Relaxed structures from a DFT study of the coincidence interface of Ru(0001) with β-Si3N4(0001)

They can include metastable forms and reference structures, such as a clean host or a free molecule. Learned potentials proposed many of the starting structures, and made any amorphous part.

A slab (N96Ru150Si72, net moment 5.5 μB), relaxed in r2SCAN with the first 67 atoms held:
318
Lattice="13.5215 0 0 -6.7608 11.71 0 0 0 35.7086" pbc="T T F"
N 11.282 1.07 17.219
N 2.063 1.39 17.22
N 6.953 1.432 17.219
N 4.525 4.998 17.22
N 0.169 5.326 17.22
N 8.827 5.316 17.205
N -2.257 8.893 17.205
N 2.044 9.211 17.219
N 6.948 9.215 17.205
Si 9.543 3.704 17.28
Si -1.563 5.524 17.345
Si 5.563 6.399 17.345
Si 5.194 9.401 17.28
Si -1.219 10.318 17.28
Si -4.003 11.5 17.345
N 4.497 0.027 17.411
Si 5.221 1.648 17.354
Si -1.186 2.462 17.354
N -2.228 3.9 17.411
Si 2.723 7.603 17.354
N 4.488 7.787 17.411
N 9.013 0.001 18.617
Si 10.805 0.17 18.617
Si 7.971 1.469 18.617
N 8.974 2.833 18.604
N 2.252 3.904 18.615
Si 8.375 6.158 18.633
N -4.508 7.808 18.585
Si -2.761 8.08 18.633
Si 7.904 9.185 18.633
Si 1.502 10.075 18.617
N -0.181 10.261 18.604
N 4.724 10.329 18.604
Si 1.597 2.174 18.683
Si 4.079 4.202 18.683
Si 1.082 5.337 18.683
N -0.166 2.264 18.773
N 4.882 2.631 18.773
N -2.109 6.414 18.781
N 6.606 6.427 18.781
N 2.041 6.818 18.773
N -4.501 10.583 18.781
Ru 2.24 0.791 20.591
Ru -0.457 0.888 20.614
Ru 6.22 3.066 20.614
Ru 9.002 3.11 20.632
Ru -3.128 5.488 20.57
Ru -0.438 5.472 20.591
Ru 4.955 5.45 20.591
Ru 0.995 7.759 20.614
Ru 6.314 7.772 20.57
Ru -0.434 10.147 20.632
Ru -3.189 10.163 20.57
Ru 4.95 10.166 20.632
Ru 4.944 0.763 20.688
Ru -1.814 3.144 20.688
Ru 7.588 5.405 20.659
Ru -4.508 7.808 20.74
Ru -1.715 7.775 20.659
Ru 3.627 7.806 20.688
Ru -5.877 10.243 20.659
Ru 7.614 0.785 20.791
Ru 10.392 0.82 20.791
Ru 3.578 3.05 20.775
Ru 0.849 3.183 20.775
Ru 2.329 5.48 20.775
Ru 2.273 10.108 20.791
Ru 2.443 3.752 6.005
Ru 6.626 6.688 6.38
Ru -4.572 10.933 6.408
Ru 9.38 2.711 6.45
Ru -1.973 3.823 6.528
Ru -1.991 6.442 6.458
Ru 4.45 7.809 6.504
Ru 4.07 10.263 6.574
Ru -1.957 11.449 6.588
Ru 7.043 2.16 6.794
Ru 11.295 0.961 6.933
Ru 3.237 1.773 6.939
Ru -3.117 9.003 6.918
Ru 0.316 4.059 7.023
Ru 3.322 5.752 7.004
Ru 1.82 9.344 6.961
Ru 0.628 1.482 7.096
Ru 5.027 3.7 7.068
Ru 9.255 6.464 7.053
Ru -0.634 8.474 7.125
Ru 7.886 8.648 7.071
Ru 7.496 4.561 7.179
Ru 0.965 6.628 7.158
Ru 6.54 10.936 7.153
Ru 0.434 11.319 7.217
Si 5.692 6.36 8.508
N 6.911 1.271 8.585
N 2.029 1.412 8.599
Si 5.148 1.754 8.571
Si 9.587 3.614 8.556
N -2.151 3.948 8.605
N 4.506 5.004 8.567
N 8.824 5.26 8.628
N 0.245 5.383 8.623
Si -1.531 5.657 8.562
N 4.499 7.766 8.593
N 6.864 9.406 8.616
Si 5.028 9.493 8.594
Si -4.076 11.449 8.574
N 4.484 0.034 8.651
Si -1.015 2.484 8.655
Si 2.658 7.489 8.707
N -2.097 8.939 8.656
Si -1.083 10.398 8.734
N 11.318 1.221 8.826
N 2.122 9.116 8.86
N 9.017 0.004 9.994
Si 7.983 1.411 10.002
N 8.99 2.856 10.028
N 2.281 3.908 9.976
Si 4.014 4.114 10.024
Si 8.311 6.211 10.03
N 6.569 6.384 10.038
N -4.507 7.841 9.959
Si -2.736 8.022 10.032
Si 7.947 9.272 10.025
Si 10.759 0.213 10.078
Si 1.577 2.319 10.056
N 4.747 2.522 10.096
Si 1.239 5.306 10.085
N -2.016 6.425 10.064
Si 1.571 10.099 10.126
N 4.692 10.309 10.102
N -4.523 10.667 10.067
N -0.144 2.515 10.166
N 2.273 6.691 10.201
N -0.173 10.285 10.199
N 11.261 3.909 11.449
N 4.514 0.008 11.482
N 11.28 1.046 11.536
N 2.048 1.435 11.498
N 6.997 1.454 11.469
Si 5.24 1.628 11.508
Si -1.208 2.48 11.538
Si 9.5 3.72 11.469
N 4.534 4.949 11.481
N 0.22 5.336 11.512
N 8.785 5.343 11.475
Si -1.536 5.523 11.497
Si 5.556 6.387 11.48
N 4.518 7.815 11.473
N -2.253 8.853 11.502
N 6.983 9.262 11.483
Si 5.219 9.435 11.505
Si -4.001 11.534 11.506
Si 2.762 7.623 11.572
N 2.037 9.23 11.573
Si -1.213 10.284 11.563
N 9.013 0.005 12.944
Si 7.975 1.436 12.92
Si 1.542 2.293 12.941
N 9.001 2.88 12.919
N 2.261 3.91 12.922
Si 4.024 4.097 12.927
Si 8.294 6.196 12.921
N -2.019 6.381 12.949
N 6.535 6.369 12.937
N 9.011 7.81 12.909
Si -2.755 7.991 12.932
Si 7.976 9.242 12.922
N -4.516 10.682 12.947
Si 10.775 0.19 12.956
N -0.22 2.467 12.981
N 4.753 2.484 12.956
Si 1.214 5.335 12.954
N 2.25 6.768 13.002
Si 1.537 10.097 12.981
N -0.226 10.272 12.99
N 4.746 10.288 12.951
N 4.5 0.006 14.42
N 11.289 1.036 14.39
N 2.014 1.424 14.379
N 6.984 1.461 14.364
Si 5.222 1.625 14.413
Si -1.206 2.477 14.427
Si 9.511 3.717 14.371
N -2.252 3.905 14.407
N 4.531 4.938 14.372
N 8.772 5.328 14.356
N 0.221 5.354 14.387
Si -1.54 5.521 14.407
Si 5.553 6.381 14.4
Si 2.751 7.617 14.442
N 4.51 7.806 14.418
N -2.245 8.84 14.37
N 2.014 9.225 14.407
N 6.988 9.258 14.361
Si 5.223 9.423 14.387
Si -1.222 10.287 14.409
Si -4.014 11.525 14.409
N 9.011 0.005 15.842
Si 10.775 0.181 15.814
Si 7.974 1.443 15.803
Si 1.54 2.287 15.82
N 9.018 2.872 15.808
N 2.256 3.905 15.836
Si 4.016 4.097 15.814
Si 1.209 5.331 15.823
Si 8.294 6.192 15.795
N 9.012 7.806 15.814
Si -2.755 7.989 15.801
Si 7.976 9.235 15.797
Si 1.526 10.099 15.823
N -0.234 10.286 15.829
N 4.734 10.273 15.818
N -0.216 2.467 15.87
N 4.739 2.486 15.862
N -2.032 6.378 15.857
N 6.538 6.374 15.854
N 2.243 6.76 15.877
N -4.512 10.668 15.857
Ru 0.914 1.541 22.735
Ru 6.286 1.567 22.743
Ru 11.733 1.58 22.743
Ru 4.968 3.927 22.735
Ru 7.648 3.892 22.719
Ru 10.341 3.922 22.691
Ru 0.875 6.245 22.735
Ru 9.009 6.207 22.718
Ru -3.12 8.604 22.718
Ru -0.435 8.583 22.719
Ru 2.26 8.566 22.743
Ru 4.984 8.6 22.691
Ru 7.629 8.612 22.718
Ru -1.807 10.901 22.691
Ru 6.304 10.948 22.719
Ru 3.593 1.505 22.759
Ru 8.991 1.583 22.818
Ru -0.496 3.943 22.759
Ru 2.252 3.904 22.775
Ru -1.828 6.238 22.807
Ru 3.66 6.265 22.759
Ru 6.314 6.271 22.806
Ru -4.489 10.914 22.807
Ru 0.894 10.901 22.818
Ru 3.633 10.939 22.818
Ru 2.246 0.78 24.878
Ru 4.962 0.765 24.899
Ru 7.643 0.777 24.895
Ru 10.37 0.8 24.895
Ru 13.064 0.786 24.886
Ru 0.886 3.121 24.888
Ru 3.614 3.113 24.888
Ru 6.308 3.117 24.886
Ru 9.013 3.147 24.891
Ru 11.7 3.127 24.899
Ru -0.451 5.472 24.878
Ru 2.257 5.48 24.887
Ru 4.962 5.462 24.878
Ru 7.667 5.46 24.878
Ru 10.348 5.455 24.884
Ru -4.508 7.808 24.893
Ru -1.802 7.816 24.878
Ru 0.907 7.81 24.886
Ru 3.616 7.821 24.899
Ru 6.308 7.828 24.884
Ru -3.138 10.14 24.884
Ru -0.472 10.138 24.891
Ru 2.265 10.136 24.895
Ru 4.977 10.138 24.891
Ru 7.652 10.147 24.878
Ru 0.9 1.564 27.033
Ru 3.603 1.56 27.033
Ru 6.304 1.564 27.041
Ru 9.009 1.567 27.039
Ru 11.721 1.565 27.041
Ru -0.454 3.907 27.033
Ru 2.252 3.904 27.012
Ru 4.955 3.904 27.033
Ru 7.659 3.906 27.031
Ru 10.36 3.907 27.036
Ru -1.807 6.247 27.036
Ru 0.902 6.246 27.033
Ru 3.608 6.247 27.033
Ru 6.311 6.249 27.036
Ru 9.011 6.244 27.026
Ru -3.153 8.588 27.026
Ru -0.452 8.585 27.03
Ru 2.253 8.583 27.041
Ru 4.962 8.591 27.036
Ru 7.66 8.591 27.026
Ru -4.507 10.927 27.036
Ru -1.804 10.925 27.036
Ru 0.898 10.925 27.039
Ru 3.61 10.932 27.039
Ru 6.312 10.932 27.03
Ru -0.45 0.785 29.081
Ru 2.252 0.784 29.07
Ru 4.956 0.779 29.084
Ru 7.65 0.782 29.076
Ru 10.371 0.791 29.076
Ru -1.806 3.126 29.084
Ru 0.898 3.125 29.075
Ru 3.604 3.121 29.075
Ru 6.305 3.124 29.081
Ru 9.013 3.122 29.08
Ru -0.45 5.465 29.07
Ru 2.255 5.467 29.075
Ru 4.955 5.465 29.07
Ru 7.664 5.468 29.073
Ru 10.362 5.467 29.077
Ru -4.508 7.808 29.079
Ru -1.807 7.809 29.073
Ru 0.902 7.804 29.081
Ru 3.607 7.808 29.084
Ru 6.312 7.809 29.077
Ru -3.156 10.146 29.077
Ru 2.257 10.14 29.076
Ru 7.662 10.146 29.073
Ru -0.45 10.151 29.08
Ru 4.955 10.151 29.08
